Relaxed structures from a DFT study of Co on Hf's site in free-standing monolayer 1T-HfS2

They can include metastable forms and reference structures, such as a clean host or a free molecule. Learned potentials proposed many of the starting structures, and made any amorphous part.

A slab (CoHf35S72, charge +1), relaxed in r2SCAN+rVV10:
108
Lattice="21.7999 0 0 -10.8999 18.8793 0 0 0 19" pbc="T T F"
S 18.146 4.168 7.878
S 20.091 0.802 8.028
S 16.35 1.001 8.031
S 0.123 4.226 7.959
S 14.54 4.162 8.039
S 16.354 7.324 8.009
S -1.825 7.362 7.965
S 1.872 7.366 8.021
S -3.651 10.511 8.027
S -0.005 10.513 8.022
S 14.526 10.491 8.044
S 7.252 16.719 8.04
S 9.033 1.04 8.138
S 12.7 1.026 8.09
S 3.722 4.218 8.064
S 7.263 4.175 8.14
S 10.897 4.172 8.094
S 5.492 7.347 8.065
S 9.092 7.321 8.085
S 12.719 7.319 8.052
S 3.649 10.501 8.05
S 7.275 10.478 8.06
S 10.9 10.469 8.055
S 1.804 13.647 8.064
S 5.443 13.628 8.067
S 9.072 13.608 8.053
S -5.485 13.683 8.083
S -1.845 13.662 8.072
S 12.7 13.66 8.075
S -3.692 16.811 8.143
S -0.03 16.787 8.101
S 3.622 16.762 8.075
S 10.861 16.783 8.089
S -7.326 16.922 8.216
S 5.309 1.02 8.261
S 1.378 1.05 8.642
Hf 19.949 3.113 9.138
Hf 16.358 3.093 9.44
Hf -3.631 6.287 9.419
Hf -0.027 6.341 9.363
Hf -1.826 9.461 9.44
Hf 1.807 9.474 9.45
Hf 7.33 18.824 9.434
Hf 12.73 3.127 9.507
Hf 1.98 3.428 9.504
Hf 10.925 6.29 9.517
Hf 14.55 6.272 9.466
Hf 3.71 6.422 9.501
Hf 9.098 9.439 9.507
Hf 12.721 9.43 9.484
Hf 16.336 9.44 9.459
Hf 5.482 9.493 9.501
Hf -3.655 12.587 9.496
Hf -0.013 12.605 9.487
Hf 3.627 12.596 9.497
Hf 7.277 12.602 9.502
Hf 10.889 12.578 9.486
Hf 14.494 12.594 9.504
Hf -1.842 15.735 9.538
Hf 1.808 15.731 9.52
Hf 5.45 15.718 9.518
Hf 9.084 15.732 9.501
Co 10.702 18.544 9.498
Hf 3.662 18.848 9.5
Hf 0.009 18.867 9.544
Hf 7.262 -0.002 9.582
Hf 5.507 3.147 9.637
Hf 9.109 3.148 9.562
Hf 7.304 6.301 9.551
Hf -5.498 15.712 9.563
Hf 12.639 15.76 9.569
Hf -7.277 18.832 9.86
S 0.221 1.718 10.361
S -1.769 5.104 10.738
S 18.322 2.116 10.784
S 14.595 2.09 10.92
S 12.756 5.233 10.932
S 16.408 5.207 10.86
S 1.792 5.333 10.939
S -3.614 8.341 10.864
S -0.014 8.375 10.86
S 3.618 8.428 10.937
S 10.919 8.385 10.94
S 14.555 8.366 10.903
S -5.459 11.511 10.913
S -1.834 11.521 10.909
S 1.796 11.532 10.917
S 5.438 11.538 10.943
S 9.082 11.527 10.936
S 12.707 11.517 10.928
S 3.619 14.673 10.949
S 5.482 17.828 10.928
S 9.105 17.798 10.914
S 7.289 2.1 11.036
S 10.93 2.093 10.976
S 3.603 2.218 11.043
S 5.446 5.304 10.98
S 9.108 5.251 10.98
S 7.272 8.41 10.952
S 10.854 14.639 10.963
S -7.307 14.659 10.971
S -3.664 14.672 10.965
S -0.019 14.673 10.951
S 7.252 14.66 10.95
S -9.35 17.802 10.97
S -1.833 17.824 10.994
S 1.824 17.825 10.959
S -5.463 17.798 11.122

A slab (CoHf35S72, charge +1, net moment 2 μB), relaxed in r2SCAN+rVV10:
108
Lattice="21.7999 0 0 -10.8999 18.8793 0 0 0 19" pbc="T T F"
S 7.259 4.19 8.045
S 10.899 4.189 8.046
S 14.54 4.189 8.05
S 9.078 7.342 8.047
S 12.719 7.342 8.048
S 10.898 10.494 8.049
S 1.664 0.961 8.147
S 5.416 1.035 8.051
S 9.072 1.035 8.058
S 12.725 1.036 8.06
S 16.38 1.035 8.057
S 20.129 0.962 8.148
S -0.003 4.191 8.069
S 3.605 4.172 8.052
S 18.192 4.171 8.058
S -1.811 7.333 8.08
S 1.807 7.333 8.079
S 5.433 7.337 8.059
S 16.363 7.336 8.063
S -3.629 10.488 8.078
S -0.002 10.484 8.083
S 3.626 10.489 8.077
S 7.26 10.499 8.061
S 14.537 10.498 8.061
S -5.453 13.641 8.076
S -1.819 13.632 8.082
S 1.816 13.632 8.082
S 5.45 13.642 8.078
S 9.087 13.665 8.055
S 12.709 13.664 8.054
S -7.271 16.781 8.065
S -3.644 16.775 8.075
S -0.001 16.772 8.075
S 3.641 16.776 8.077
S 7.268 16.782 8.069
S 10.898 16.949 8.145
Co -0.001 -0.001 9.498
Hf 1.796 3.112 9.5
Hf 5.434 3.135 9.479
Hf 9.077 3.142 9.48
Hf 12.719 3.142 9.483
Hf 16.363 3.136 9.484
Hf 20.003 3.107 9.504
Hf -0.002 6.274 9.521
Hf 3.625 6.279 9.5
Hf 7.261 6.287 9.481
Hf 10.899 6.291 9.48
Hf 14.535 6.288 9.485
Hf 18.173 6.277 9.504
Hf -1.817 9.432 9.52
Hf 1.814 9.432 9.519
Hf 5.45 9.439 9.501
Hf 9.082 9.442 9.484
Hf 12.714 9.443 9.484
Hf 16.348 9.437 9.502
Hf -3.639 12.586 9.518
Hf -0.001 12.584 9.52
Hf 3.636 12.586 9.518
Hf 7.275 12.599 9.501
Hf 10.899 12.602 9.481
Hf 14.523 12.599 9.501
Hf -5.466 15.738 9.517
Hf -1.823 15.732 9.516
Hf 1.82 15.732 9.517
Hf 5.463 15.739 9.52
Hf 9.103 15.769 9.501
Hf 12.693 15.769 9.498
Hf -7.308 18.876 9.498
Hf -3.65 18.877 9.496
Hf 0 18.876 9.499
Hf 3.65 18.877 9.501
Hf 7.309 18.877 9.503
S 0.001 1.921 10.854
S 3.631 2.094 10.93
S 7.256 2.098 10.92
S 10.897 2.101 10.922
S 14.54 2.099 10.924
S 18.169 2.093 10.936
S -1.812 5.209 10.95
S 1.811 5.208 10.948
S 5.447 5.232 10.921
S 9.08 5.24 10.917
S 12.715 5.241 10.919
S 16.349 5.232 10.926
S -3.64 8.375 10.942
S 3.637 8.374 10.941
S 7.27 8.384 10.924
S 10.898 8.388 10.919
S 14.526 8.385 10.926
S -5.465 11.538 10.941
S 5.462 11.537 10.941
S 9.089 11.54 10.924
S 12.708 11.541 10.924
S -7.294 14.703 10.944
S 7.291 14.702 10.946
S 10.899 14.686 10.932
S -5.483 17.84 10.943
S -1.828 17.839 10.937
S 1.823 17.838 10.939
S 5.479 17.839 10.947
S -9.233 17.915 10.853
S 9.231 17.913 10.856
S -0.001 8.381 10.955
S -1.822 11.533 10.954
S 1.819 11.533 10.954
S -3.642 14.686 10.951
S -0.002 14.686 10.953
S 3.638 14.685 10.953

A slab (CoHf35S72, charge +1), relaxed in r2SCAN+rVV10:
108
Lattice="21.7999 0 0 -10.8999 18.8793 0 0 0 19" pbc="T T F"
S 7.258 4.191 8.045
S 10.902 4.19 8.049
S 9.079 7.345 8.045
S 12.723 7.344 8.048
S 10.901 10.499 8.042
S 1.665 0.962 8.119
S 5.414 1.033 8.056
S 9.074 1.037 8.061
S 12.728 1.038 8.066
S 16.386 1.035 8.067
S 20.135 0.962 8.133
S -0.003 4.186 8.07
S 3.599 4.173 8.058
S 14.544 4.19 8.054
S 18.199 4.172 8.067
S -1.807 7.333 8.084
S 1.803 7.334 8.08
S 5.433 7.34 8.059
S 16.367 7.338 8.066
S -3.626 10.492 8.078
S -0.001 10.487 8.086
S 3.626 10.494 8.076
S 7.26 10.505 8.058
S 14.54 10.503 8.06
S -5.45 13.649 8.076
S -1.818 13.637 8.085
S 1.818 13.638 8.085
S 5.451 13.652 8.079
S 9.086 13.678 8.055
S 12.714 13.676 8.053
S -7.275 16.788 8.061
S -3.645 16.777 8.077
S 0.001 16.776 8.079
S 3.646 16.779 8.084
S 7.273 16.79 8.069
S 10.901 16.959 8.118
Hf 3.533 0.001 9.498
Hf 7.232 0.001 9.5
Hf 10.901 0.001 9.503
Hf 14.57 0.001 9.509
Hf 18.269 0.002 9.51
Hf -1.766 3.058 9.511
Hf 1.764 3.06 9.504
Hf 5.419 3.131 9.47
Hf 9.074 3.142 9.481
Hf 12.726 3.142 9.487
Hf 16.381 3.13 9.484
Hf -3.615 6.261 9.509
Hf 0 6.259 9.534
Hf 3.615 6.263 9.499
Hf 7.257 6.289 9.478
Hf 10.901 6.294 9.478
Hf 14.544 6.289 9.486
Hf -5.45 9.439 9.502
Hf -1.817 9.429 9.523
Hf 1.818 9.429 9.52
Hf 5.45 9.441 9.498
Hf 9.083 9.452 9.477
Hf 12.717 9.452 9.479
Hf -7.284 12.617 9.498
Hf -3.642 12.592 9.519
Hf 0.001 12.587 9.523
Hf 3.644 12.592 9.519
Hf 7.285 12.619 9.498
Hf 10.899 12.623 9.467
Hf -1.825 15.739 9.52
Hf 1.827 15.74 9.523
Hf -9.133 15.82 9.496
Hf -5.479 15.75 9.526
Hf 5.481 15.752 9.533
Hf 9.133 15.824 9.502
Co -10.882 18.872 9.5
S 0.005 1.918 10.883
S 3.626 2.092 10.936
S 7.253 2.104 10.922
S 10.898 2.106 10.927
S 14.543 2.104 10.931
S 18.174 2.094 10.948
S 1.815 5.206 10.946
S 5.449 5.232 10.921
S 9.081 5.245 10.915
S 12.716 5.246 10.92
S 16.35 5.234 10.931
S -3.64 8.38 10.944
S 3.64 8.377 10.939
S 7.273 8.389 10.921
S 10.899 8.395 10.914
S 14.526 8.391 10.925
S -5.467 11.542 10.939
S 5.466 11.541 10.938
S 9.095 11.547 10.919
S 12.705 11.547 10.919
S -7.299 14.708 10.939
S 7.3 14.706 10.944
S 10.902 14.694 10.933
S -5.487 17.847 10.941
S -1.829 17.843 10.94
S 1.824 17.843 10.944
S -9.234 17.917 10.88
S 9.242 17.917 10.881
S -1.812 5.207 10.951
S 0.001 8.383 10.958
S -1.821 11.537 10.955
S 1.821 11.536 10.954
S -3.643 14.69 10.954
S -0.001 14.689 10.955
S 3.642 14.688 10.957
S 5.485 17.846 10.951

A slab (CoHf35S72, charge +1, net moment 4 μB), relaxed in r2SCAN+rVV10:
108
Lattice="21.7999 0 0 -10.8999 18.8793 0 0 0 19" pbc="T T F"
S 19.929 0.929 7.788
S 18.138 4.193 7.81
S 16.298 1.038 7.894
S 0.126 4.217 7.898
S -1.821 7.355 7.907
S -0.003 10.5 7.945
S 7.269 16.696 7.929
S 3.604 16.765 7.94
S 12.676 1.049 7.976
S 3.721 4.203 8.021
S 10.881 4.193 8.02
S 14.525 4.187 7.954
S 5.489 7.346 8.014
S 9.086 7.34 8.042
S 12.711 7.342 8.004
S 16.351 7.333 7.954
S 1.873 7.353 7.961
S -3.652 10.506 7.97
S 3.656 10.486 7.973
S 7.289 10.485 8.007
S 10.905 10.498 8.039
S 14.525 10.497 8.014
S 1.802 13.635 7.959
S 5.457 13.608 7.97
S 9.103 13.618 8.014
S -1.848 13.654 7.995
S -0.043 16.787 7.993
S 9.024 1.051 8.056
S 7.25 4.181 8.088
S -5.483 13.687 8.055
S 12.717 13.701 8.127
S 10.943 16.708 8.056
S -3.703 16.801 8.083
S 5.296 1.003 8.247
S -7.34 16.915 8.265
S 1.415 1.018 8.642
Hf 19.947 3.123 9.062
Co 10.42 18.519 9.21
Hf 16.342 3.114 9.348
Hf -0.021 6.327 9.312
Hf 7.251 18.844 9.26
Hf 12.717 3.137 9.417
Hf -3.629 6.289 9.36
Hf 14.546 6.28 9.403
Hf 16.344 9.441 9.415
Hf -1.822 9.453 9.374
Hf 1.806 9.465 9.378
Hf 5.472 9.475 9.441
Hf -3.648 12.581 9.44
Hf -0.016 12.598 9.397
Hf 3.618 12.594 9.393
Hf 7.264 12.576 9.441
Hf 1.794 15.731 9.399
Hf 5.419 15.724 9.374
Hf -0.008 18.872 9.44
Hf 3.624 18.861 9.371
Hf 7.254 0.001 9.519
Hf 9.099 3.148 9.492
Hf 1.965 3.392 9.46
Hf 7.297 6.298 9.504
Hf 10.917 6.293 9.461
Hf 3.699 6.396 9.452
Hf 9.103 9.442 9.478
Hf 12.727 9.431 9.456
Hf 10.922 12.585 9.492
Hf 14.51 12.594 9.477
Hf -1.836 15.736 9.456
Hf 9.045 15.679 9.455
Hf 5.496 3.132 9.588
Hf -5.466 15.716 9.555
Hf -9.087 15.792 9.737
Hf -7.275 18.81 9.947
S 0.222 1.682 10.319
S 18.295 2.095 10.675
S -1.78 5.103 10.681
S 14.58 2.084 10.815
S 16.397 5.2 10.793
S -3.605 8.341 10.81
S -0.009 8.377 10.796
S -1.812 11.517 10.84
S 1.805 11.538 10.83
S 3.619 14.685 10.829
S 1.823 17.823 10.84
S 5.449 17.836 10.778
S 9.001 17.846 10.817
S 10.932 2.089 10.887
S 9.108 5.25 10.923
S 12.752 5.228 10.862
S 1.782 5.332 10.887
S 5.445 5.305 10.933
S 3.618 8.433 10.873
S 7.262 8.416 10.903
S 10.916 8.384 10.902
S 14.56 8.361 10.86
S -5.431 11.498 10.877
S 9.062 11.539 10.902
S 12.719 11.512 10.92
S 5.431 11.555 10.869
S -3.618 14.658 10.918
S 0.001 14.673 10.855
S 7.219 14.691 10.87
S -1.804 17.821 10.909
S 7.302 2.102 10.978
S 3.605 2.241 11.034
S -7.231 14.613 11.002
S 10.802 14.662 10.967
S -5.364 17.782 11.106
S -9.06 17.715 11.212

A slab (CoHf35S72, charge +2, net moment 1 μB), relaxed in HSE06:
108
Lattice="21.8967 0 0 -10.9484 18.9631 0 0 0 19" pbc="T T F"
S 5.525 1.09 7.988
S 16.41 1.08 8.046
S 3.705 4.24 7.99
S 7.361 4.25 8.041
S 18.115 4.286 7.961
S 12.769 13.547 7.961
S 9.14 13.672 8.046
S 7.3 16.857 8.001
S 1.714 0.991 8.054
S 20.235 1.033 8.14
S 9.123 1.05 8.078
S 12.769 1.062 8.081
S -0.001 4.146 8.098
S 10.968 4.23 8.093
S 14.582 4.234 8.109
S -1.84 7.361 8.117
S 1.813 7.355 8.093
S 5.47 7.375 8.08
S 9.147 7.384 8.094
S 12.78 7.378 8.135
S 16.408 7.379 8.13
S -3.664 10.526 8.127
S -0.008 10.528 8.101
S 3.637 10.526 8.088
S 7.304 10.526 8.082
S 10.958 10.511 8.109
S 14.595 10.519 8.129
S -5.493 13.688 8.115
S -1.835 13.692 8.099
S 1.811 13.688 8.087
S 5.467 13.692 8.058
S -0.013 16.85 8.086
S -7.359 16.889 8.097
S -3.672 16.856 8.09
S 3.642 16.852 8.058
S 11.012 17.01 8.146
Hf 19.83 3.273 9.232
Hf 12.75 15.536 9.234
Hf 3.727 0.116 9.331
Hf 1.964 3.169 9.333
Co 10.91 18.943 9.343
Hf 5.554 3.206 9.45
Hf 9.125 15.812 9.424
Hf 7.309 18.961 9.424
Hf 16.328 3.144 9.544
Hf 9.145 3.166 9.509
Hf 12.746 3.157 9.533
Hf 0.004 6.299 9.525
Hf 7.314 6.337 9.51
Hf 3.664 6.355 9.522
Hf -1.81 9.488 9.531
Hf 1.819 9.478 9.524
Hf 5.474 9.497 9.508
Hf 9.107 9.46 9.533
Hf 0.002 12.644 9.54
Hf 3.642 12.643 9.512
Hf 10.887 12.569 9.544
Hf -3.637 12.652 9.53
Hf 7.281 12.655 9.479
Hf -5.49 15.817 9.522
Hf -1.831 15.799 9.522
Hf 1.821 15.795 9.512
Hf 5.478 15.805 9.474
Hf 3.652 18.941 9.48
Hf -3.612 18.959 9.519
Hf 0.014 18.955 9.507
Hf 10.95 6.322 9.559
Hf 14.577 6.32 9.586
Hf -3.683 6.39 9.573
Hf 12.762 9.464 9.585
Hf 16.417 9.478 9.565
Hf -7.256 12.579 9.571
S 9.255 17.987 10.731
S 18.307 2.137 10.845
S 3.73 2.153 10.837
S 11.003 14.786 10.845
S 7.299 2.118 10.919
S -1.84 5.142 10.881
S 1.827 5.161 10.896
S 5.484 5.262 10.92
S 5.482 11.601 10.935
S -7.413 14.798 10.881
S 3.67 14.761 10.927
S 7.336 14.787 10.897
S 1.838 17.91 10.935
S 5.525 17.923 10.897
S -5.564 17.965 10.893
S 0.5 1.451 11.039
S 10.945 2.096 10.955
S 14.596 2.077 10.961
S 16.428 5.247 10.973
S 9.113 5.261 10.957
S 12.762 5.251 10.993
S -3.64 8.425 11.002
S 0.001 8.39 10.96
S 3.648 8.414 10.954
S 7.288 8.43 10.956
S 10.929 8.427 10.993
S 14.599 8.429 11.009
S -5.472 11.598 11.001
S -1.829 11.587 10.969
S 1.829 11.581 10.956
S 9.096 11.602 10.96
S 12.758 11.603 10.972
S -3.682 14.769 10.957
S -0.005 14.757 10.955
S -1.838 17.915 10.953
S -9.438 18.669 11.034

A slab (CoHf35S72, charge +2, net moment 3 μB), relaxed in HSE06:
108
Lattice="21.8967 0 0 -10.9484 18.9631 0 0 0 19" pbc="T T F"
S 19.993 0.993 7.679
S 16.333 1.056 7.824
S 18.2 4.234 7.764
S 0.138 4.22 7.863
S 14.574 4.213 7.925
S -1.837 7.394 7.865
S 1.886 7.389 7.92
S 16.413 7.375 7.932
S 3.676 10.535 7.939
S -0.006 10.553 7.915
S 1.808 13.697 7.935
S 5.484 13.659 7.936
S 7.307 16.745 7.863
S 3.614 16.839 7.911
S 12.723 1.051 7.963
S 3.742 4.231 8.003
S 10.923 4.207 8.012
S 5.522 7.381 7.986
S 9.127 7.367 8.025
S 12.763 7.377 7.992
S 7.325 10.525 7.985
S 10.958 10.549 8.037
S -3.675 10.562 7.955
S 14.584 10.557 8.017
S 9.153 13.642 8
S -1.863 13.72 7.993
S -0.051 16.861 7.992
S 9.062 1.048 8.066
S 7.278 4.188 8.081
S -5.513 13.759 8.082
S 11 16.784 8.139
S -3.729 16.868 8.114
S 12.772 13.799 8.176
S 5.318 0.979 8.287
S -7.377 16.974 8.343
S 1.421 0.987 8.699
Hf 20.011 3.142 8.993
Co 10.488 18.727 9.112
Hf 7.263 18.947 9.113
Hf 16.403 3.137 9.298
Hf 18.244 6.322 9.324
Hf -0.03 6.369 9.255
Hf -1.834 9.499 9.339
Hf 1.817 9.508 9.336
Hf 5.451 15.787 9.326
Hf 3.635 18.941 9.342
Hf 12.769 3.149 9.4
Hf 1.972 3.453 9.426
Hf 10.961 6.318 9.447
Hf 14.603 6.31 9.381
Hf 3.725 6.441 9.417
Hf 5.5 9.52 9.411
Hf 12.777 9.471 9.449
Hf 16.412 9.481 9.399
Hf -3.663 12.634 9.439
Hf 3.637 12.646 9.363
Hf 7.297 12.631 9.419
Hf -0.013 12.652 9.373
Hf 9.09 15.74 9.414
Hf 1.807 15.797 9.376
Hf -0.009 18.954 9.44
Hf 9.138 3.16 9.489
Hf 7.326 6.322 9.483
Hf 9.138 9.478 9.456
Hf 10.96 12.637 9.507
Hf 14.573 12.645 9.499
Hf -1.838 15.803 9.464
Hf -3.658 18.959 9.54
Hf 5.519 3.14 9.583
Hf -5.481 15.774 9.608
Hf -9.123 15.847 9.85
Hf -7.289 18.856 10.021
S 0.227 1.673 10.317
S 18.372 2.087 10.59
S -1.793 5.127 10.619
S -0.009 8.406 10.75
S 5.52 17.931 10.703
S 9.075 17.932 10.664
S 14.653 2.093 10.778
S 12.808 5.25 10.842
S 16.47 5.217 10.754
S 1.786 5.375 10.844
S -3.618 8.378 10.778
S 14.625 8.392 10.843
S 3.63 8.476 10.837
S -1.812 11.557 10.818
S 1.815 11.584 10.795
S 5.446 11.601 10.838
S 0.013 14.729 10.84
S 7.232 14.746 10.83
S 3.645 14.751 10.792
S 1.846 17.899 10.819
S 10.983 2.101 10.878
S 5.461 5.336 10.909
S 9.143 5.277 10.907
S 10.957 8.416 10.886
S 7.288 8.451 10.879
S -5.45 11.538 10.874
S 12.769 11.548 10.924
S 9.087 11.577 10.892
S -3.614 14.705 10.937
S -1.798 17.895 10.917
S 7.331 2.121 10.98
S 3.582 2.268 10.998
S 10.81 14.704 10.994
S -7.243 14.646 11.056
S -5.351 17.85 11.154
S -9.029 17.767 11.321

A slab (CoHf35S72, charge +2, net moment 3 μB), relaxed in HSE06:
108
Lattice="21.8967 0 0 -10.9484 18.9631 0 0 0 19" pbc="T T F"
S 1.832 1.058 7.924
S 5.583 1.103 7.943
S 3.747 4.284 7.943
S 7.392 4.268 8.046
S 18.094 4.286 8.026
S 12.759 13.527 8.026
S 9.143 1.056 8.101
S 12.774 1.067 8.137
S -0.039 4.142 8.098
S 10.985 4.237 8.143
S -1.857 7.361 8.148
S 1.811 7.365 8.099
S 5.486 7.39 8.101
S 9.162 7.394 8.143
S -0.014 10.528 8.128
S 3.639 10.531 8.122
S 7.312 10.529 8.137
S -5.502 13.674 8.148
S -1.838 13.687 8.128
S 1.811 13.688 8.13
S 5.466 13.697 8.123
S -3.665 16.849 8.099
S -0.009 16.849 8.122
S 3.647 16.849 8.123
S -7.381 16.859 8.099
S 7.306 16.86 8.127
S 20.171 1.033 8.204
S 16.426 1.065 8.155
S 14.589 4.231 8.184
S 12.785 7.382 8.203
S 16.399 7.377 8.19
S -3.674 10.521 8.167
S 10.959 10.519 8.184
S 14.589 10.514 8.19
S 9.135 13.693 8.155
S 10.98 16.952 8.204
Hf 3.739 0.146 9.225
Hf 1.996 3.165 9.224
Hf 19.817 3.293 9.291
Hf 12.76 15.516 9.292
Co 10.843 18.902 9.306
Hf 5.572 3.217 9.415
Hf 9.151 3.166 9.538
Hf 0.012 6.297 9.528
Hf 7.317 6.342 9.538
Hf 3.666 6.353 9.524
Hf 1.817 9.475 9.547
Hf 5.47 9.493 9.546
Hf 7.274 12.646 9.544
Hf -5.489 15.825 9.528
Hf -1.834 15.799 9.547
Hf 3.64 18.94 9.544
Hf -3.614 18.961 9.524
Hf 0.008 18.954 9.546
Hf 16.323 3.138 9.63
Hf 12.745 3.157 9.598
Hf 10.951 6.322 9.618
Hf -3.686 6.396 9.627
Hf -1.811 9.486 9.562
Hf 9.107 9.459 9.598
Hf 16.417 9.478 9.621
Hf -7.252 12.573 9.627
Hf -0.002 12.641 9.572
Hf 3.634 12.635 9.561
Hf 10.879 12.567 9.63
Hf -3.639 12.652 9.562
Hf 1.811 15.793 9.561
Hf 5.456 15.792 9.559
Hf 9.088 15.811 9.6
Hf 7.288 18.927 9.6
Hf 14.576 6.32 9.658
Hf 12.761 9.464 9.658
S 3.723 2.15 10.77
S 7.283 2.123 10.92
S 18.32 2.158 10.933
S 1.84 5.131 10.858
S -1.824 5.159 10.922
S 5.48 5.246 10.92
S -7.392 14.804 10.923
S 11.029 14.787 10.934
S 9.139 17.919 10.942
S -5.585 17.991 10.859
S 0.503 1.442 10.98
S 10.931 2.093 11.001
S 14.582 2.074 11.036
S 9.103 5.256 10.995
S 16.433 5.255 11.043
S 0.004 8.377 10.978
S 3.642 8.402 10.974
S 7.278 8.42 11.001
S -1.832 11.584 11.001
S 1.816 11.569 10.991
S 5.466 11.585 10.987
S 9.088 11.591 11.036
S 12.767 11.604 11.043
S 3.643 14.745 10.99
S 7.29 14.746 11.003
S -3.692 14.778 10.978
S -0.021 14.751 10.991
S -1.851 17.916 10.974
S 1.817 17.904 10.987
S 5.467 17.903 11.003
S -9.448 18.678 10.98
S 12.758 5.25 11.059
S -3.633 8.432 11.051
S 10.926 8.423 11.059
S 14.604 8.432 11.076
S -5.462 11.601 11.051

A slab (CoHf35S72, charge +2, net moment 1 μB), relaxed in HSE06:
108
Lattice="21.8967 0 0 -10.9484 18.9631 0 0 0 19" pbc="T T F"
S 18.222 4.185 7.87
S 20.171 0.791 8.043
S 16.398 1.013 8.014
S 0.132 4.243 7.959
S 14.597 4.18 8.045
S -1.834 7.394 7.952
S 1.888 7.402 8.011
S 16.42 7.354 8.005
S 3.671 10.547 8.043
S 14.585 10.535 8.049
S -3.671 10.558 8.02
S -0.005 10.563 8.008
S 7.281 16.771 8.039
S 12.749 1.034 8.099
S 10.943 4.19 8.11
S 3.765 4.26 8.059
S 12.772 7.349 8.063
S 5.531 7.389 8.068
S 9.135 7.353 8.101
S 7.317 10.525 8.065
S 10.948 10.512 8.074
S -5.516 13.741 8.089
S -1.856 13.728 8.067
S 1.808 13.711 8.054
S 5.471 13.677 8.063
S 9.123 13.653 8.054
S 12.748 13.716 8.096
S 3.625 16.843 8.07
S -0.036 16.867 8.105
S 10.91 16.861 8.149
S 9.071 1.048 8.153
S 7.3 4.195 8.156
S -3.712 16.892 8.152
S -7.368 16.983 8.243
S 5.334 1.024 8.275
S 1.401 1.102 8.654
Hf 20.029 3.159 9.135
Hf -0.022 6.387 9.343
Hf 16.417 3.122 9.443
Hf -3.649 6.324 9.403
Hf -1.834 9.507 9.421
Hf 1.813 9.523 9.432
Hf 7.275 18.917 9.39
Hf 12.78 3.145 9.52
Hf 2.019 3.496 9.496
Hf 10.973 6.312 9.531
Hf 14.611 6.299 9.469
Hf 3.736 6.469 9.497
Hf 5.5 9.524 9.5
Hf 9.143 9.465 9.525
Hf 12.78 9.455 9.495
Hf 16.416 9.472 9.452
Hf -3.665 12.64 9.486
Hf 3.628 12.65 9.48
Hf 7.281 12.61 9.504
Hf 10.946 12.599 9.521
Hf 14.58 12.616 9.506
Hf -0.019 12.658 9.473
Hf 9.057 15.685 9.504
Hf -1.85 15.802 9.538
Hf 1.799 15.795 9.513
Hf 5.439 15.78 9.487
Co 10.756 18.631 9.501
Hf 3.64 18.934 9.503
Hf 7.303 0.002 9.598
Hf 9.151 3.164 9.58
Hf 7.342 6.331 9.566
Hf -5.503 15.778 9.56
Hf 12.748 15.753 9.613
Hf -0.003 18.952 9.554
Hf 5.543 3.174 9.65
Hf -7.278 18.925 9.86
S 0.254 1.769 10.345
S -1.776 5.13 10.721
S 18.396 2.112 10.758
S -3.625 8.378 10.85
S -0.015 8.416 10.841
S 14.66 2.095 10.918
S 16.488 5.231 10.852
S 12.817 5.256 10.938
S 1.808 5.389 10.934
S 14.628 8.401 10.902
S 3.635 8.481 10.929
S -5.477 11.557 10.909
S -1.841 11.569 10.894
S 1.801 11.584 10.901
S 5.457 11.595 10.939
S 9.11 11.574 10.945
S 12.775 11.56 10.939
S -0.021 14.733 10.943
S 3.631 14.735 10.933
S 5.508 17.899 10.911
S 9.15 17.879 10.857
S 7.319 2.11 11.046
S 10.978 2.1 10.984
S 3.609 2.236 11.034
S 5.467 5.334 10.984
S 9.15 5.276 10.993
S 7.298 8.45 10.957
S 10.97 8.419 10.952
S -7.32 14.708 10.992
S -3.678 14.731 10.961
S 7.265 14.726 10.954
S 10.887 14.691 10.968
S -9.402 17.865 10.954
S -1.842 17.898 11
S 1.832 17.898 10.959
S -5.489 17.875 11.13
